Relaxed structures from a DFT study of an O vacancy in amorphous In-Ga-Zn oxide (In:Ga:Zn = 3:2:1)

They can include metastable forms and reference structures, such as a clean host or a free molecule. Learned potentials proposed many of the starting structures, and made any amorphous part.

A periodic cell (Ga24In36O101Zn12, charge +2), relaxed in r2SCAN:
173
Lattice="12.9878 0 0 0 12.9878 0 0 0 12.9878" pbc="T T T"
Ga 10.52 0.532 0.241
In 0.209 4.558 0.283
O 10.829 11.692 0.337
O 8.982 9.502 0.354
O 0.504 12.399 0.529
O 12.447 9.492 0.646
O 0.647 2.56 0.798
O 2.922 5.753 0.93
Ga 0.526 8.052 0.907
In 2.534 11.831 0.933
Ga 4.274 4.478 1.033
O 5.377 0.523 1.164
In 7.264 1.383 1.242
O 10.537 6.956 1.298
O 7.741 3.49 1.437
O 6.556 8.177 1.359
O 5.756 5.483 1.512
O 0.11 6.321 1.528
Ga 12.413 11.173 1.461
O 11.469 4.244 1.591
In 8.632 7.74 1.593
Zn 9.349 10.963 1.615
In 5.913 10.235 1.658
O 10.576 0.963 2.117
O 3.946 10.855 2.108
O 7.588 11.399 2.202
In 2.105 2.504 2.295
O 1.661 8.33 2.32
O 2.752 0.479 2.542
In 11.982 2.493 2.464
O 4.048 3.264 2.451
Ga 11.464 5.886 2.465
O 0.876 10.973 2.723
In 2.002 6.328 2.819
O 10.963 10.828 2.762
Ga 7.31 4.528 2.902
In 5.638 7.12 3.009
In 4.786 0.555 3.138
O 1.424 4.343 3.122
O 7.743 6.326 3.105
O 6.98 1.209 3.437
O 8.975 8.56 3.481
O 0.559 1.764 3.594
Zn 9.217 1.759 3.66
O 5.375 9.211 3.678
Zn 10.778 12.485 3.714
Ga 0.864 9.318 3.757
O 12.321 8.107 3.873
Ga 3.843 10.408 3.915
O 3.897 6.375 3.992
In 1.306 12.714 3.957
O 8.486 3.507 4.059
Zn 4.133 4.33 4.088
O 10.952 5.633 4.224
In 7.423 12.005 4.174
O 6.053 4.43 4.34
In 10.716 9.304 4.303
O 5.344 11.865 4.337
O 10.96 2.646 4.382
O 9.161 0.056 4.596
O 2.598 9.12 4.612
Ga 8.414 7.233 4.717
O 12.352 12.727 4.786
O 2.865 11.687 4.928
O 4.693 1.571 4.988
Ga 9.958 4.196 4.993
Zn 1.183 4.413 5.036
O 1.247 6.382 5.029
In 6.644 2.545 5.287
Zn 12.302 6.792 5.353
O 6.555 7.488 5.356
O 0.161 10.176 5.371
Ga 6.113 9.313 5.461
O 7.574 10.393 5.514
In 12.453 1.732 5.644
O 3.006 3.753 5.601
O 10.419 10.825 5.668
O 8.41 5.607 5.763
In 2.958 7.34 5.782
O 1.567 0.946 5.899
Ga 3.133 1.895 5.852
O 9.548 8.019 6.033
Ga 12.026 11.509 6.225
Zn 4.623 12.038 6.281
O 0.082 3.624 6.355
In 6.308 5.634 6.38
O 4.765 9.947 6.482
In 1.917 10.444 6.458
Zn 9.163 0.231 6.575
O 8.195 1.933 6.58
O 10.254 3.867 6.849
O 11.102 0.472 6.874
O 5.78 3.715 6.967
In 9.022 9.844 6.993
O 11.607 6.273 7.103
O 4.176 6.198 7.27
O 2.313 8.582 7.294
Ga 11.911 4.504 7.449
In 9.506 6.214 7.443
O 5.886 12.923 7.503
In 3.69 4.098 7.627
O 0.271 11.651 7.632
O 3.379 1.831 7.709
O 3.127 11.753 7.681
In 1.747 0.317 7.995
Ga 8.796 2.922 8.029
O 8.801 11.884 7.991
O 0.081 1.655 8.305
O 7.337 9.516 8.346
Zn 4.024 9.913 8.307
O 10.77 9.925 8.275
O 8.392 4.659 8.536
Ga 11.39 0.914 8.622
In 5.312 1.588 8.688
O 2.004 4.314 8.813
In 6.731 11.55 8.81
O 6.32 6.549 8.855
Zn 1.615 8.337 9.049
Ga 4.459 6.799 9.127
O 9.24 7.457 9.065
O 10.082 2.079 9.227
Ga 0.718 3.104 9.214
O 7.262 2.297 9.274
O 12.153 4.19 9.309
Ga 9.988 11.295 9.326
O 0.038 7.362 9.428
Ga 7.495 8.001 9.403
O 4.719 3.607 9.467
O 3.804 8.426 9.566
In 11.201 8.35 9.555
O 1.703 10.212 9.611
Ga 0.114 11.31 9.555
In 6.678 4.419 9.693
O 11.421 12.41 9.674
O 4.905 10.878 9.827
O 1.248 12.79 10.108
O 4.551 0.723 10.409
Zn 12.97 5.837 10.493
O 3.69 5.978 10.604
In 3.221 12.082 10.591
O 7.653 12.263 10.56
O 9.485 10.208 10.699
In 2.991 4.004 10.796
O 12.363 10.038 10.75
O 1.3 2.621 10.87
In 10.825 3.235 10.925
In 7.949 1.31 11.036
O 6.856 8.434 11.09
In 4.617 9.423 11.397
O 8.871 3.304 11.505
O 10.855 7.731 11.543
Zn 1.24 9.636 11.464
O 6.402 5.003 11.66
O 1.393 5.282 11.718
In 7.729 10.425 11.769
O 11.517 5.03 11.853
In 0.757 1.024 12.118
O 11.564 1.56 12.069
O 2.884 10.599 12.125
Ga 2.834 6.681 12.225
O 6.578 2.247 12.331
O 1.448 7.925 12.31
In 10.867 9.736 12.258
In 4.625 1.452 12.388
O 2.81 0.378 12.475
Ga 10.287 6.311 12.521
O 3.802 3.37 12.628
In 6.293 6.88 12.589
O 4.379 7.727 12.558
O 5.89 10.617 12.629
Ga 7.703 4.136 12.678
O 8.721 0.606 12.934
O 8.463 6.041 12.91

A periodic cell (Ga24In36O101Zn12, charge +2), relaxed in HSE06:
173
Lattice="12.9878 0 0 0 12.9878 0 0 0 12.9878" pbc="T T T"
Ga 10.516 0.543 0.268
In 0.223 4.561 0.278
O 8.997 9.505 0.361
O 10.842 11.708 0.357
O 0.53 12.393 0.552
O 12.411 9.479 0.711
O 0.677 2.57 0.802
O 2.825 5.763 0.89
Ga 0.516 8.054 0.913
In 2.549 11.836 0.923
Ga 4.214 4.535 1.004
O 5.387 0.595 1.189
In 7.269 1.445 1.265
O 10.489 6.903 1.327
O 6.557 8.193 1.343
O 7.716 3.545 1.449
O 5.66 5.592 1.392
O 0.079 6.319 1.513
Ga 12.417 11.172 1.487
O 11.497 4.2 1.579
In 8.61 7.734 1.589
In 5.932 10.231 1.645
Zn 9.353 10.968 1.617
O 10.592 0.962 2.134
O 3.96 10.849 2.074
O 7.588 11.378 2.214
In 2.103 2.496 2.32
O 1.636 8.298 2.339
O 4.001 3.316 2.406
Ga 11.457 5.835 2.444
In 12.007 2.466 2.467
O 2.779 0.481 2.556
In 1.972 6.297 2.811
O 10.95 10.829 2.782
O 0.864 10.961 2.755
Ga 7.406 4.508 2.977
In 5.613 7.111 2.959
O 1.376 4.325 3.119
O 7.68 6.332 3.114
In 4.807 0.554 3.152
O 7.032 1.223 3.438
O 8.937 8.533 3.479
O 0.57 1.717 3.586
Zn 9.233 1.728 3.666
O 5.378 9.207 3.656
Ga 0.865 9.303 3.772
Zn 10.797 12.441 3.804
O 3.892 6.356 3.95
O 12.306 8.134 3.904
Ga 3.852 10.395 3.877
In 1.334 12.697 3.96
O 8.585 3.517 4.077
Zn 4.172 4.318 4.081
O 11.002 5.583 4.21
In 7.436 12.002 4.164
O 6.081 4.34 4.276
In 10.666 9.272 4.284
O 5.37 11.873 4.322
O 11.018 2.587 4.386
O 9.162 0.033 4.622
O 2.629 9.096 4.595
Ga 8.337 7.249 4.745
O 12.401 12.679 4.832
O 2.892 11.666 4.893
O 4.718 1.568 4.989
Ga 10.078 4.133 4.985
Zn 1.193 4.39 5.044
O 1.257 6.361 5.014
In 6.648 2.574 5.316
Zn 12.312 6.778 5.33
O 6.505 7.512 5.398
O 0.247 10.12 5.427
Ga 6.093 9.334 5.45
O 7.568 10.398 5.511
O 3.021 3.733 5.59
In 12.49 1.689 5.661
In 2.972 7.303 5.74
O 10.47 10.79 5.668
O 8.332 5.655 5.808
O 1.602 0.933 5.899
Ga 3.162 1.883 5.864
O 9.521 8.039 6.022
Ga 12.095 11.415 6.224
Zn 4.669 12.035 6.282
O 0.071 3.596 6.352
In 2.026 10.396 6.429
O 4.751 9.97 6.475
Zn 9.175 0.257 6.592
O 8.172 1.945 6.603
In 6.323 5.723 6.555
O 10.25 3.878 6.844
O 11.092 0.549 6.872
O 5.769 3.767 6.945
In 9.018 9.865 6.989
O 11.598 6.23 7.055
O 4.145 6.192 7.264
O 2.329 8.506 7.274
In 9.519 6.212 7.416
Ga 11.915 4.48 7.456
In 3.696 4.092 7.613
O 0.266 11.66 7.645
O 3.132 11.738 7.648
O 5.882 12.934 7.55
O 3.401 1.813 7.714
In 1.754 0.278 7.986
Ga 8.804 2.923 8.041
O 8.809 11.893 7.993
O 0.116 1.62 8.328
O 10.745 9.927 8.285
O 7.347 9.554 8.366
Zn 4.033 9.984 8.35
O 8.388 4.652 8.532
Ga 11.404 0.919 8.619
In 5.312 1.603 8.714
O 2.007 4.272 8.79
O 6.311 6.534 8.777
Zn 1.246 8.315 8.789
In 6.755 11.581 8.843
O 9.184 7.438 9.035
Ga 4.431 6.824 9.093
O 10.102 2.095 9.231
Ga 0.724 3.076 9.229
O 7.258 2.293 9.302
O 12.159 4.154 9.309
Ga 9.992 11.314 9.331
O 4.72 3.64 9.45
O 12.793 7.319 9.391
Ga 7.447 8.005 9.374
O 4.104 8.507 9.544
O 1.618 10.061 9.498
Ga 0.124 11.284 9.549
In 11.036 8.383 9.621
In 6.687 4.404 9.689
O 11.43 12.415 9.666
O 4.911 11.001 9.865
O 1.322 12.718 10.092
O 4.597 0.814 10.475
Zn 12.89 5.824 10.494
O 3.602 6.03 10.543
O 7.716 12.258 10.581
O 9.522 10.193 10.698
In 3.294 12.186 10.666
In 2.973 4.039 10.762
O 12.368 10.063 10.79
O 1.327 2.589 10.873
In 10.806 3.217 10.949
In 7.921 1.312 11.076
O 6.886 8.417 11.086
In 4.648 9.457 11.379
Zn 1.287 9.614 11.385
O 8.863 3.3 11.525
O 6.424 5.035 11.616
O 10.805 7.746 11.594
O 1.344 5.283 11.68
In 7.762 10.377 11.761
O 11.477 5.02 11.861
O 11.573 1.56 12.093
O 2.893 10.63 12.08
In 0.766 1.042 12.162
Ga 2.801 6.714 12.194
O 1.416 7.942 12.309
In 10.893 9.757 12.288
In 4.625 1.537 12.44
O 6.585 2.289 12.362
O 2.83 0.414 12.511
Ga 10.257 6.302 12.538
O 4.353 7.747 12.512
O 3.807 3.439 12.576
In 6.25 6.885 12.584
O 5.933 10.603 12.62
Ga 7.688 4.164 12.676
O 8.439 6.048 12.918
O 8.719 0.65 12.971

A periodic cell (Ga24In36O101Zn12, charge +2), relaxed in r2SCAN:
173
Lattice="12.9878 0 0 0 12.9878 0 0 0 12.9878" pbc="T T T"
In 0.254 4.287 0.079
O 8.539 12.549 0.06
Ga 10.374 0.341 0.178
O 11.03 11.568 0.235
O 0.838 11.652 0.227
O 8.98 9.516 0.414
O 1.398 2.644 0.515
O 12.122 0.913 0.686
In 2.848 11.796 0.81
O 12.215 9.314 0.878
O 5.508 0.578 1.081
O 3.037 5.739 1.109
Ga 0.341 7.934 1.121
In 7.553 1.113 1.19
Ga 4.299 4.34 1.161
O 10.555 6.763 1.299
O 6.412 8.079 1.303
O 7.693 3.379 1.367
O 11.659 3.936 1.488
O 0.181 6.09 1.536
In 8.617 7.711 1.526
Ga 12.448 11.093 1.482
Zn 9.294 11.11 1.563
O 5.752 5.286 1.748
In 5.934 10.136 1.682
O 9.689 1.095 1.905
O 3.901 10.597 2.06
In 11.621 2.08 2.343
Ga 11.486 5.569 2.331
O 7.524 11.274 2.315
In 2.023 2.379 2.417
O 1.58 8.229 2.448
O 2.734 0.325 2.536
O 4.095 3.008 2.501
Ga 7.233 4.463 2.841
O 10.875 10.963 2.766
In 1.964 6.233 2.91
O 0.722 10.932 2.928
In 4.782 0.762 3.013
In 5.646 7.053 3.033
O 7.728 6.286 3.051
O 1.855 4.202 3.432
O 8.889 8.556 3.403
O 6.894 1.144 3.529
O 0.368 1.568 3.477
Zn 9.029 1.687 3.727
O 5.397 9.155 3.728
O 12.322 8.161 3.927
Ga 0.892 9.285 3.897
Ga 3.898 10.424 3.935
O 8.46 3.512 3.959
O 3.908 6.321 3.981
Zn 4.027 4.263 4.134
O 11.102 5.47 4.125
In 10.648 9.268 4.116
O 5.238 11.885 4.147
In 1.315 12.644 4.071
In 7.33 11.97 4.207
Zn 10.753 12.208 4.211
O 10.868 2.513 4.323
O 6 4.326 4.415
Ga 8.384 7.222 4.634
O 2.685 9.122 4.654
O 9.087 12.965 4.663
Ga 9.929 4.175 4.904
O 4.525 1.442 5.026
O 1.269 6.379 5.054
O 2.9 11.679 5.141
O 12.429 12.561 5.081
Zn 1.207 4.431 5.225
In 6.49 2.399 5.287
Zn 12.294 6.771 5.285
O 6.619 7.421 5.386
Ga 6.135 9.229 5.493
In 12.393 1.7 5.593
O 8.573 5.596 5.58
O 7.542 10.381 5.551
O 10.557 10.705 5.64
In 3.104 7.265 5.713
O 0.361 9.977 5.685
O 1.529 1.023 5.927
O 3.019 3.85 5.903
O 9.55 8.044 5.947
Ga 3.098 1.988 6.019
Zn 4.643 12.297 6.05
In 6.498 5.349 6.333
O 0.039 3.562 6.381
Ga 12.161 11.188 6.434
O 8.165 2.008 6.473
O 4.778 10.028 6.452
Zn 9.122 0.334 6.58
In 2.187 10.257 6.602
O 10.247 3.922 6.809
O 10.987 0.74 6.894
O 5.628 3.432 6.986
O 4.595 6.217 7.043
In 9.078 9.847 6.953
O 11.644 6.301 7.052
In 9.541 6.321 7.322
O 2.409 8.316 7.331
Ga 11.912 4.521 7.443
O 5.874 12.986 7.368
O 3.406 1.626 7.793
O 8.815 11.87 7.819
Ga 8.778 3.052 7.862
In 3.68 4.26 7.874
O 0.19 11.696 7.894
In 1.683 0.324 8.028
O 8.039 4.805 8.04
O 2.936 11.55 8.197
O 7.409 9.528 8.315
Zn 4.367 10.036 8.317
O 10.809 10.091 8.307
O 0.058 1.636 8.52
Ga 11.293 1.072 8.627
In 5.418 1.772 8.568
In 6.803 11.61 8.621
Ga 4.712 6.969 8.824
O 9.371 7.503 9.029
Zn 1.98 7.561 9.022
O 10.035 2.324 9.158
O 7.378 2.388 9.189
O 6.471 6.67 9.214
O 12.222 4.375 9.271
O 3.226 5.961 9.331
O 2.214 3.489 9.364
Ga 9.759 11.402 9.407
O 4.946 3.809 9.54
O 0.168 7.427 9.493
Ga 7.671 8.145 9.519
O 4 8.532 9.465
In 11.341 8.465 9.498
Ga 0.516 3.032 9.614
Ga 12.801 11.632 9.738
In 6.952 4.554 9.829
O 5.172 10.988 9.828
O 11.171 12.594 9.769
O 4.768 0.813 10.338
O 8.006 12.262 10.266
O 1.228 12.761 10.29
In 3.407 12.2 10.447
Zn 12.869 5.938 10.576
O 9.489 10.143 10.718
O 12.585 10.115 10.735
In 8.26 1.293 10.75
In 3.349 4.375 10.863
In 10.738 3.332 10.978
O 8.742 4.062 11.164
O 6.918 8.607 11.152
O 12.848 2.632 11.301
In 4.79 9.407 11.306
O 11.02 7.746 11.478
O 1.599 5.41 11.715
O 9.993 1.576 11.843
O 6.266 4.97 11.799
O 3.035 10.567 11.785
O 11.549 5.111 11.871
Zn 1.161 9.966 11.948
In 7.821 10.76 11.938
O 4.329 7.416 12.075
O 6.949 2.062 12.209
In 4.829 1.495 12.307
In 10.842 9.677 12.291
O 2.966 0.378 12.402
In 0.803 0.877 12.368
Ga 10.269 6.383 12.452
In 6.384 6.932 12.455
O 4.072 3.438 12.564
Ga 7.56 3.893 12.608
Ga 2.678 6.805 12.609
O 1.392 8.093 12.579
O 5.874 10.651 12.662
O 8.444 6.403 12.805

A periodic cell (Ga24In36O101Zn12, charge +2), relaxed in HSE06:
173
Lattice="12.9878 0 0 0 12.9878 0 0 0 12.9878" pbc="T T T"
In 0.254 4.292 0.063
O 8.532 12.558 0.1
Ga 10.366 0.343 0.183
O 11.023 11.569 0.275
O 0.841 11.658 0.253
O 8.981 9.505 0.426
O 1.388 2.655 0.521
O 12.113 0.934 0.658
In 2.84 11.805 0.818
O 12.225 9.309 0.873
O 5.519 0.625 1.091
O 3.037 5.747 1.108
Ga 0.353 7.932 1.122
In 7.557 1.156 1.182
Ga 4.287 4.342 1.159
O 10.544 6.741 1.293
O 6.41 8.061 1.3
O 7.695 3.399 1.358
O 11.68 3.933 1.475
O 0.179 6.091 1.527
In 8.616 7.701 1.53
Ga 12.449 11.074 1.498
Zn 9.296 11.09 1.585
In 5.934 10.111 1.672
O 5.736 5.264 1.776
O 9.693 1.123 1.897
O 3.919 10.621 2.051
In 11.626 2.085 2.324
Ga 11.488 5.559 2.316
O 7.52 11.215 2.333
In 2.02 2.38 2.414
O 2.744 0.334 2.544
O 4.076 3.01 2.492
O 1.565 8.207 2.47
Ga 7.232 4.464 2.849
O 10.874 10.937 2.792
In 1.961 6.216 2.907
O 0.72 10.93 2.94
In 4.79 0.76 3.02
In 5.64 7.045 3.021
O 7.702 6.291 3.061
O 1.854 4.195 3.43
O 8.922 8.517 3.405
O 6.897 1.147 3.535
O 0.368 1.555 3.453
Zn 9.031 1.689 3.728
O 5.394 9.15 3.72
O 8.475 3.524 3.949
Ga 0.897 9.285 3.906
Ga 3.907 10.43 3.92
O 3.91 6.315 3.971
O 12.322 8.185 3.973
Zn 4.037 4.252 4.131
O 11.111 5.456 4.109
In 10.639 9.262 4.149
In 1.326 12.645 4.066
O 5.252 11.892 4.154
In 7.335 11.966 4.191
Zn 10.749 12.191 4.226
O 10.877 2.507 4.299
O 6.011 4.308 4.434
Ga 8.364 7.228 4.646
O 2.702 9.114 4.643
O 9.082 12.955 4.661
Ga 9.938 4.173 4.892
O 4.531 1.454 5.019
O 1.279 6.363 5.053
O 2.909 11.671 5.113
O 12.439 12.569 5.067
Zn 1.226 4.417 5.234
In 6.482 2.388 5.3
Zn 12.301 6.751 5.279
O 6.609 7.433 5.398
Ga 6.138 9.24 5.48
O 7.549 10.387 5.544
In 12.394 1.699 5.567
O 8.564 5.609 5.589
In 3.107 7.25 5.692
O 0.403 9.995 5.693
O 10.587 10.695 5.674
O 1.534 1.018 5.918
O 3.025 3.831 5.916
Ga 3.108 1.972 6.031
O 9.521 8.062 5.965
Zn 4.668 12.258 6.066
In 6.498 5.342 6.333
O 0.017 3.552 6.356
Ga 12.203 11.207 6.41
O 8.148 2 6.481
O 4.79 10.045 6.453
Zn 9.129 0.333 6.579
In 2.235 10.237 6.573
O 10.234 3.913 6.789
O 10.991 0.768 6.878
O 5.625 3.426 6.995
O 4.594 6.202 7.029
O 11.621 6.276 7.037
In 9.072 9.865 6.967
In 9.532 6.333 7.318
O 2.442 8.301 7.312
Ga 11.893 4.501 7.427
O 5.864 12.977 7.41
O 3.401 1.592 7.798
O 8.814 11.88 7.841
Ga 8.775 3.052 7.856
In 3.696 4.266 7.868
O 0.157 11.718 7.904
In 1.677 0.302 8.012
O 8.04 4.8 8.038
O 2.91 11.529 8.166
O 7.415 9.55 8.332
Zn 4.364 10.053 8.327
O 10.76 10.065 8.358
O 0.07 1.618 8.527
Ga 11.299 1.072 8.612
In 5.405 1.768 8.582
In 6.81 11.62 8.654
Ga 4.704 6.973 8.804
Zn 1.946 7.53 8.972
O 9.356 7.489 9.032
O 10.047 2.335 9.145
O 7.368 2.39 9.192
O 12.238 4.363 9.246
O 6.463 6.663 9.178
O 2.215 3.502 9.348
O 3.222 5.965 9.312
Ga 9.761 11.404 9.422
O 4.941 3.819 9.537
O 0.14 7.424 9.485
Ga 7.653 8.135 9.5
O 4.031 8.538 9.455
In 11.321 8.458 9.52
Ga 0.524 3.022 9.6
Ga 12.797 11.641 9.746
In 6.948 4.554 9.817
O 5.154 11.016 9.835
O 11.169 12.602 9.759
O 7.99 12.288 10.287
O 1.24 12.753 10.294
O 4.738 0.836 10.36
Zn 12.868 5.91 10.544
In 3.401 12.216 10.468
O 12.586 10.13 10.747
In 8.246 1.314 10.75
In 3.34 4.375 10.845
O 9.483 10.198 10.773
In 10.735 3.315 10.978
O 6.903 8.588 11.13
O 8.745 4.049 11.16
O 12.855 2.641 11.291
In 4.795 9.415 11.293
O 10.993 7.764 11.486
O 1.608 5.413 11.712
O 9.983 1.561 11.827
O 6.287 4.993 11.782
O 3.046 10.582 11.79
O 11.537 5.106 11.853
Zn 1.166 9.976 11.956
In 7.833 10.796 11.968
O 4.334 7.432 12.079
O 6.944 2.076 12.209
In 4.82 1.513 12.321
In 10.837 9.685 12.311
O 2.958 0.388 12.425
In 0.804 0.892 12.379
Ga 10.265 6.383 12.447
In 6.393 6.952 12.433
O 4.076 3.459 12.547
Ga 7.562 3.91 12.6
Ga 2.688 6.812 12.608
O 1.411 8.102 12.595
O 5.897 10.623 12.659
O 8.443 6.409 12.808

A periodic cell (Ga24In36O101Zn12, charge +2), relaxed in r2SCAN:
173
Lattice="12.9878 0 0 0 12.9878 0 0 0 12.9878" pbc="T T T"
O 10.227 11.464 0.069
In 0.321 4.381 0.195
O 0.675 11.885 0.172
O 9.023 9.168 0.419
Ga 10.316 0.317 0.47
O 12.425 9.538 0.632
O 0.732 2.369 0.802
In 2.72 11.946 0.804
O 2.913 5.792 0.936
Ga 0.408 8.006 0.965
O 5.514 0.65 1.117
Ga 4.235 4.475 1.085
In 7.459 1.502 1.221
O 10.593 6.775 1.331
O 5.645 5.579 1.448
O 6.591 8.126 1.41
O 7.574 3.616 1.482
O 0.136 6.21 1.484
O 11.64 3.992 1.55
In 8.643 7.494 1.643
In 5.969 10.154 1.625
Ga 12.501 11.218 1.598
O 9.597 1.472 1.815
Zn 9.374 10.483 1.8
O 3.943 10.751 1.933
O 11.708 12.956 1.926
O 7.667 11.302 2.118
In 11.881 2.091 2.286
In 2.088 2.448 2.357
Ga 11.535 5.613 2.397
O 1.546 8.312 2.373
O 2.795 0.415 2.516
O 4.069 3.19 2.472
In 1.956 6.312 2.805
O 10.993 10.592 2.801
O 0.908 10.969 2.845
In 5.593 7.125 3.027
In 4.848 0.754 3.066
O 1.528 4.307 3.137
Ga 7.33 4.461 3.076
O 7.664 6.266 3.191
O 8.898 8.478 3.499
O 6.964 1.238 3.56
O 0.557 1.698 3.621
O 5.35 9.261 3.624
Zn 9.127 1.715 3.688
Zn 10.872 12.304 3.742
Ga 3.852 10.474 3.779
O 3.849 6.339 3.884
Ga 0.883 9.317 3.856
O 12.358 8.143 4.02
In 1.335 12.697 4.024
Zn 4.068 4.329 4.129
O 5.368 11.883 4.069
In 7.458 12.013 4.053
O 8.528 3.524 4.18
O 11.066 5.5 4.187
O 10.987 2.47 4.269
O 5.992 4.322 4.404
In 10.635 9.145 4.362
O 9.239 12.944 4.544
O 2.692 9.142 4.595
Ga 8.237 7.24 4.812
Ga 10.14 4.038 4.924
O 12.388 12.628 4.909
Zn 1.168 4.36 5.023
O 1.223 6.333 5.013
O 2.99 11.729 4.994
O 4.644 1.362 5.109
O 6.388 7.558 5.314
In 6.614 2.497 5.4
Zn 12.309 6.745 5.366
Ga 6.064 9.389 5.401
O 7.549 10.442 5.469
In 12.453 1.702 5.622
O 2.957 3.642 5.619
O 0.402 10.156 5.555
In 2.951 7.289 5.705
O 10.54 10.71 5.716
O 8.174 5.707 5.942
O 1.537 0.865 5.981
Ga 3.1 1.835 5.954
Zn 4.8 12.262 5.988
O 9.442 8.055 6.073
O 0.031 3.629 6.344
Ga 12.15 11.354 6.277
Zn 9.222 0.284 6.488
In 6.137 5.646 6.49
O 4.798 10.175 6.483
In 2.229 10.385 6.494
O 8.225 1.947 6.63
O 10.263 3.864 6.785
O 4.085 5.991 6.841
O 11.077 0.667 6.909
In 9.018 9.922 6.986
O 5.694 3.523 7.05
O 11.517 6.356 7.105
O 2.412 8.506 7.322
Ga 11.874 4.579 7.421
O 5.81 0.021 7.459
In 9.392 6.297 7.526
In 3.625 4.13 7.664
O 3.294 1.786 7.813
O 0.132 11.669 7.827
O 8.778 11.923 7.823
Ga 8.875 2.995 8.028
In 1.641 0.28 8.055
O 2.923 11.576 8.191
Zn 4.327 9.966 8.333
O 7.394 9.642 8.422
O 0.077 1.666 8.466
O 10.679 10.06 8.489
In 5.342 1.751 8.607
O 6.168 6.255 8.609
Ga 11.32 1.008 8.657
O 8.549 4.697 8.66
In 6.779 11.704 8.735
O 2.045 4.195 9.049
Zn 1.996 7.965 9.086
O 12.145 4.378 9.233
O 9.388 7.575 9.168
O 7.294 2.399 9.252
O 10.074 2.166 9.358
Ga 0.582 3.182 9.361
O 0.262 7.39 9.45
Ga 9.661 11.413 9.445
O 4.709 3.692 9.516
In 11.415 8.361 9.459
O 3.852 8.546 9.599
Ga 12.713 11.517 9.646
In 6.719 4.476 9.664
Ga 5.07 7.145 9.738
Ga 8.035 8.641 9.84
O 5.101 10.979 9.846
O 11.143 12.527 9.789
O 1.144 12.671 10.217
O 8.097 12.399 10.294
O 4.748 0.778 10.379
In 3.331 12.236 10.442
Zn 12.941 5.858 10.536
O 9.107 10.01 10.738
O 12.508 10.057 10.722
O 6.482 8.06 10.781
In 8.144 1.498 10.946
In 3.175 4.294 10.856
O 3.87 6.246 10.86
O 0.29 2.743 11.121
In 11.044 3.074 11.177
O 11.036 7.653 11.485
In 4.785 9.612 11.46
O 6.439 5.055 11.64
O 9.062 3.305 11.707
O 1.47 5.338 11.706
O 11.598 5.02 11.89
O 2.964 10.702 11.871
Zn 1.065 10.027 11.999
In 0.613 0.879 12.162
In 8.114 11.29 12.233
O 11.431 1.289 12.343
In 4.75 1.558 12.342
O 6.701 2.365 12.274
In 10.777 9.559 12.276
O 2.846 0.507 12.36
Ga 2.868 6.925 12.398
O 1.434 8.098 12.409
Ga 10.346 6.265 12.504
O 3.788 3.404 12.63
O 6.191 10.671 12.61
O 8.49 0.343 12.737
Ga 7.726 4.175 12.684
In 6.184 6.857 12.694
O 4.393 8.014 12.737
O 8.513 6.036 12.887
